Relaxed structures: Pm-3m Cu3Au(111) on Cmcm SrSn(010)

2 cells of Cu3Au(111) on 2 of SrSn(010), with [10-1] along [100]; the film is strained by −1.4% and −3.8% in the plane and +1.9% along its normal. The learned potential PET-MAD placed the film on the substrate, for up to three pairs of terminations. DFT then relaxed up to 6 Å on each side of the interface, with the rest of the substrate held and the rest of the film rigid, and the same atoms of each slab alone.

The interface (12 Au, 36 Cu, 8 Sn and 8 Sr atoms), relaxed in r2SCAN+rVV10:
64
Lattice="0 5.0708 0 -8.9991 0 0 0 0 35.84" pbc="T T F"
Sr -7.873 2.539 6.684
Sr -3.373 2.539 6.684
Sn -5.625 0.001 7.195
Sn -1.125 0.001 7.195
Sn -7.873 0.001 9.151
Sn -3.374 0.001 9.151
Sr -5.625 2.537 9.859
Sr -1.126 2.537 9.859
Sr -7.859 0.01 12.574
Sr -3.359 5.066 12.574
Sn -5.61 2.542 13.272
Sn -1.115 2.534 13.273
Sn -3.355 2.505 15.28
Sn -7.854 2.577 15.271
Sr -5.596 0.004 15.704
Sr -1.092 0.004 15.705
Au -7.811 1.267 17.904
Au -3.312 3.854 17.913
Cu -3.305 1.312 18.028
Cu -7.802 3.809 18.044
Cu -5.549 2.533 18.153
Cu -1.048 2.589 18.152
Cu -1.119 0.13 18.446
Cu -5.617 4.996 18.445
Cu -2.467 2.518 20.243
Cu -6.967 2.601 20.247
Cu -7.038 0.087 20.365
Au -4.72 1.306 20.367
Cu -0.178 1.314 20.352
Cu -4.68 3.809 20.353
Au -0.222 3.817 20.368
Cu -2.539 5.034 20.367
Cu -8.463 0.02 22.546
Cu -3.964 0.037 22.546
Cu -6.211 1.298 22.522
Au -1.708 1.295 22.499
Cu -8.447 2.556 22.535
Cu -3.947 2.572 22.534
Au -6.207 3.832 22.499
Cu -1.711 3.829 22.523
Cu -5.43 0.025 24.711
Cu -0.931 0.03 24.711
Au -7.679 1.296 24.717
Cu -3.178 1.296 24.71
Cu -5.43 2.566 24.711
Cu -0.931 2.56 24.711
Cu -7.677 3.831 24.71
Au -3.179 3.831 24.717
Cu -6.903 0.022 26.901
Cu -2.403 0.037 26.898
Au -4.658 1.295 26.868
Cu -0.172 1.295 26.899
Cu -6.902 2.573 26.898
Cu -2.404 2.557 26.901
Cu -4.672 3.83 26.899
Au -0.159 3.83 26.868
Cu -8.373 0.048 29.027
Cu -3.871 0.003 29.027
Cu -6.176 1.295 29.028
Cu -8.37 2.538 29.027
Cu -3.873 2.583 29.027
Cu -1.677 3.83 29.028
Au -1.636 1.294 29.175
Au -6.136 3.83 29.175

The strained slab of Pm-3m Cu3Au(111) alone (12 Au and 36 Cu atoms), relaxed in r2SCAN+rVV10:
48
Lattice="0 5.0708 0 -8.9991 0 0 0 0 25.6" pbc="T T F"
Au -7.725 1.298 7.272
Au -3.225 3.833 7.272
Cu -5.487 0.007 7.372
Cu -0.988 0.053 7.371
Cu -3.186 1.298 7.378
Cu -0.988 2.542 7.372
Cu -5.487 2.588 7.371
Cu -7.686 3.833 7.378
Cu -6.964 0.035 9.504
Cu -2.464 0.028 9.504
Au -4.711 1.299 9.536
Cu -0.209 1.299 9.504
Cu -6.964 2.563 9.504
Cu -2.464 2.57 9.504
Cu -4.709 3.834 9.504
Au -0.212 3.834 9.536
Cu -8.446 0.037 11.7
Cu -3.946 0.029 11.7
Cu -6.206 1.301 11.701
Au -1.7 1.301 11.693
Cu -8.446 2.564 11.701
Cu -3.946 2.573 11.7
Au -6.199 3.836 11.693
Cu -1.707 3.836 11.701
Cu -5.428 0.032 13.885
Cu -0.929 0.037 13.885
Au -7.676 1.302 13.891
Cu -3.175 1.303 13.884
Cu -5.428 2.572 13.885
Cu -0.928 2.567 13.885
Cu -7.675 3.838 13.884
Au -3.177 3.837 13.891
Au -4.656 1.301 16.041
Au -0.156 3.837 16.041
Cu -6.901 0.028 16.075
Cu -2.401 0.044 16.072
Cu -0.17 1.302 16.072
Cu -6.9 2.579 16.072
Cu -2.402 2.564 16.075
Cu -4.669 3.837 16.072
Cu -3.869 0.009 18.2
Cu -8.37 0.055 18.2
Cu -6.174 1.301 18.201
Cu -8.368 2.545 18.2
Cu -3.871 2.59 18.2
Cu -1.674 3.837 18.201
Au -1.634 1.301 18.349
Au -6.133 3.836 18.349
